Relaxed structures: P213 PtAl(110) on Pm-3m LuPd(110)

1 cell of PtAl(110) on 2 of LuPd(110), with [001] along [1-10]; the film is strained by −1.4% and −1.4% in the plane and +1.5% along its normal. The learned potential PET-MAD placed the film on the substrate, for up to three pairs of terminations. DFT then relaxed up to 6 Å on each side of the interface, with the rest of the substrate held and the rest of the film rigid, and the same atoms of each slab alone.

The interface (16 Al, 10 Lu, 10 Pd and 16 Pt atoms), relaxed in r2SCAN+rVV10:
52
Lattice="0 4.802 0 -6.791 0 0 0 0 38.4" pbc="T T F"
Lu -3.398 4.789 7.016
Lu -0.002 4.789 7.016
Pd -5.094 2.385 7.279
Pd -1.699 2.385 7.279
Pd -5.093 4.794 9.354
Pd -1.698 4.794 9.354
Lu -3.397 2.394 9.498
Lu -0.001 2.394 9.498
Lu -3.396 0 11.851
Lu 0 0 11.851
Pd -5.093 2.401 11.851
Pd -1.698 2.401 11.851
Lu -3.394 2.4 14.112
Pd -1.621 0.011 14.261
Lu -0.019 2.384 14.338
Pd -5.169 4.787 14.301
Pd -4.92 2.353 16.382
Pd -1.895 2.345 16.461
Lu -3.346 4.794 16.517
Lu -0.053 4.687 17.034
Pt -0.02 2.19 18.459
Al -4.697 3.411 18.708
Pt -4.174 1.025 18.962
Pt -2.289 3.648 19.087
Al -1.832 1.223 19.917
Pt -6.495 4.531 20.14
Al -5.862 2.09 20.824
Al -4.126 4.537 21.18
Al -1.398 3.611 21.75
Pt -3.484 2.139 21.771
Pt -0.797 1.201 22.45
Pt -5.856 3.624 22.936
Pt -3.102 4.534 23.529
Al -5.221 1.228 23.568
Al -2.455 2.144 24.207
Al -0.768 4.54 24.633
Pt -0.104 2.134 25.3
Al -4.79 3.631 25.288
Pt -4.146 1.218 25.959
Pt -2.436 3.615 26.361
Al -1.802 1.21 27.032
Pt -6.486 4.543 27.025
Al -5.844 2.155 27.717
Al -4.159 4.515 28.109
Pt -3.487 2.136 28.741
Al -1.355 3.6 28.732
Pt -0.723 1.194 29.476
Pt -5.801 3.515 30.013
Al -5.202 1.154 30.482
Pt -3.144 4.521 30.586
Al -2.509 2.099 31.085
Al -0.845 4.232 31.394

The strained slab of P213 PtAl(110) alone (16 Al and 16 Pt atoms), relaxed in r2SCAN+rVV10:
32
Lattice="0 4.802 0 -6.791 0 0 0 0 26.88" pbc="T T F"
Al -4.747 3.636 6.928
Pt -0.02 2.259 7.112
Pt -4.207 1.194 7.557
Pt -2.449 3.59 7.915
Al -1.867 1.196 8.46
Pt -6.543 4.543 8.618
Al -5.834 2.095 9.312
Al -4.141 4.527 9.655
Al -1.417 3.619 10.296
Pt -3.505 2.118 10.383
Pt -0.783 1.212 10.971
Pt -5.862 3.62 11.424
Al -5.226 1.22 12.097
Pt -3.106 4.538 12.07
Al -2.454 2.144 12.73
Al -0.767 4.54 13.156
Pt -0.104 2.134 13.823
Al -4.789 3.631 13.811
Pt -4.146 1.218 14.482
Pt -2.436 3.615 14.884
Pt -6.485 4.543 15.548
Al -1.802 1.21 15.555
Al -5.843 2.155 16.24
Al -4.158 4.515 16.631
Pt -3.486 2.137 17.264
Al -1.354 3.6 17.254
Pt -0.722 1.194 17.999
Pt -5.8 3.515 18.536
Al -5.202 1.154 19.005
Pt -3.143 4.521 19.109
Al -2.509 2.099 19.608
Al -0.845 4.232 19.917

The interface (16 Al, 10 Lu, 10 Pd and 16 Pt atoms), relaxed in r2SCAN+rVV10:
52
Lattice="0 4.802 0 -6.791 0 0 0 0 38.4" pbc="T T F"
Lu -3.398 4.789 6.977
Lu -0.002 4.789 6.977
Pd -5.094 2.385 7.24
Pd -1.699 2.385 7.24
Pd -5.093 4.794 9.316
Pd -1.698 4.794 9.316
Lu -3.397 2.394 9.46
Lu -0.001 2.394 9.46
Lu -3.396 0 11.812
Lu 0 0 11.812
Pd -5.093 2.401 11.812
Pd -1.698 2.401 11.812
Lu -3.324 2.289 14.146
Pd -5.108 4.767 14.072
Lu 0 2.459 14.252
Pd -1.706 4.75 14.307
Pd -5.021 1.94 16.269
Pd -1.716 2.689 16.587
Lu -3.768 4.423 16.626
Lu -0.546 0.369 17.07
Al -5.907 2.885 18.317
Al -3.098 1.927 18.672
Pt -5.203 0.467 18.877
Pt -2.457 4.297 19.221
Pt -0.815 1.9 19.815
Al -0.177 4.317 20.496
Pt -4.782 2.83 20.573
Al -4.077 0.415 21.194
Al -2.442 2.853 21.569
Pt -1.776 0.437 22.247
Al -6.463 1.913 22.243
Pt -5.828 4.311 22.909
Pt -4.118 1.905 23.361
Pt -1.377 2.837 23.98
Al -3.469 4.312 24.004
Al -0.727 0.438 24.651
Al -5.831 2.833 25.078
Pt -5.168 0.428 25.744
Al -3.062 1.925 25.733
Pt -2.43 4.312 26.381
Pt -0.708 1.909 26.81
Pt -4.782 2.847 27.454
Al -0.067 4.308 27.497
Al -4.155 0.442 28.157
Al -2.436 2.825 28.527
Pt -1.752 0.439 29.101
Al -6.393 1.941 29.317
Pt -5.802 4.311 29.999
Pt -4.05 1.858 30.279
Pt -1.413 2.915 30.891
Al -3.5 4.289 30.902
Al -0.784 0.521 31.433

The strained slab of P213 PtAl(110) alone (16 Al and 16 Pt atoms), relaxed in r2SCAN+rVV10:
32
Lattice="0 4.802 0 -6.791 0 0 0 0 26.88" pbc="T T F"
Al -5.771 2.919 6.848
Pt -5.147 0.499 7.42
Al -3.042 1.885 7.386
Pt -2.501 4.258 8.033
Pt -0.743 1.888 8.326
Al -0.158 4.327 8.988
Pt -4.799 2.831 9.201
Al -4.109 0.422 9.756
Al -2.4 2.837 10.149
Pt -1.771 0.438 10.844
Al -6.478 1.905 10.816
Pt -5.831 4.306 11.473
Pt -4.12 1.909 11.929
Pt -1.378 2.837 12.553
Al -3.471 4.312 12.578
Al -0.728 0.438 13.225
Al -5.832 2.834 13.652
Pt -5.169 0.428 14.318
Al -3.064 1.925 14.306
Pt -2.432 4.312 14.955
Pt -0.71 1.91 15.384
Pt -4.784 2.847 16.027
Al -0.068 4.308 16.07
Al -4.157 0.442 16.731
Al -2.437 2.825 17.101
Pt -1.754 0.44 17.675
Al -6.395 1.942 17.891
Pt -5.803 4.311 18.573
Pt -4.051 1.858 18.853
Pt -1.414 2.915 19.465
Al -3.501 4.29 19.476
Al -0.785 0.521 20.007

The interface (16 Al, 10 Lu, 10 Pd and 16 Pt atoms), relaxed in r2SCAN+rVV10:
52
Lattice="0 4.802 0 -6.791 0 0 0 0 38.4" pbc="T T F"
Lu -3.398 4.789 6.869
Lu -0.002 4.789 6.869
Pd -5.094 2.385 7.132
Pd -1.699 2.385 7.132
Pd -5.093 4.794 9.207
Pd -1.698 4.794 9.207
Lu -3.397 2.394 9.351
Lu -0.001 2.394 9.351
Lu -3.396 0 11.704
Lu 0 0 11.704
Pd -5.093 2.401 11.704
Pd -1.698 2.401 11.704
Pd -5.022 4.783 13.909
Lu -0.029 2.397 14.021
Pd -1.772 0.001 14.114
Lu -3.48 2.379 14.26
Pd -1.562 2.184 16.247
Lu -6.518 4.799 16.285
Lu -3.252 4.746 16.802
Pd -5.2 2.392 16.923
Pt -1.19 3.825 18.365
Pt -5.184 0.037 18.835
Al -0.617 1.43 18.885
Al -4.499 2.409 19.426
Al -2.885 0.015 19.973
Pt -2.228 2.37 20.654
Al -0.097 3.897 20.668
Pt -6.25 1.486 21.291
Pt -4.562 3.862 21.715
Al -3.928 1.472 22.373
Pt -1.823 4.78 22.401
Al -1.155 2.38 23.045
Al -6.261 4.781 23.447
Pt -5.606 2.379 24.123
Al -3.5 3.877 24.111
Pt -2.857 1.463 24.782
Pt -1.156 3.858 25.208
Al -0.512 1.461 25.878
Pt -5.21 4.788 25.853
Al -4.556 2.383 26.525
Al -2.846 4.793 26.934
Pt -2.201 2.379 27.638
Al -0.11 3.857 27.614
Pt -6.275 1.445 28.252
Pt -4.546 3.903 28.621
Al -3.926 1.49 29.294
Pt -1.792 4.756 29.389
Al -1.109 2.407 30.14
Al -6.301 4.755 30.506
Pt -5.567 2.374 31
Al -3.542 3.935 31.085
Pt -2.951 1.539 31.535

The strained slab of P213 PtAl(110) alone (16 Al and 16 Pt atoms), relaxed in r2SCAN+rVV10:
32
Lattice="0 4.802 0 -6.791 0 0 0 0 26.88" pbc="T T F"
Pt -1.053 3.929 6.901
Al -0.422 1.517 7.339
Pt -5.203 4.796 7.472
Al -4.486 2.376 7.878
Al -2.879 4.791 8.301
Pt -2.192 2.328 9.008
Al -0.056 3.886 9.137
Pt -6.219 1.508 9.814
Pt -4.498 3.841 10.187
Al -3.878 1.463 10.826
Pt -1.795 4.769 10.775
Al -1.156 2.378 11.484
Al -6.24 4.768 11.907
Pt -5.584 2.377 12.571
Al -3.478 3.874 12.559
Pt -2.834 1.461 13.23
Pt -1.134 3.855 13.656
Al -0.49 1.459 14.325
Pt -5.188 4.786 14.3
Al -4.534 2.381 14.973
Al -2.824 4.791 15.382
Pt -2.179 2.376 16.085
Al -0.088 3.855 16.062
Pt -6.253 1.442 16.7
Pt -4.524 3.901 17.068
Al -3.904 1.487 17.742
Pt -1.77 4.753 17.836
Al -1.087 2.405 18.588
Al -6.279 4.753 18.953
Pt -5.545 2.372 19.448
Al -3.52 3.933 19.533
Pt -2.929 1.537 19.983
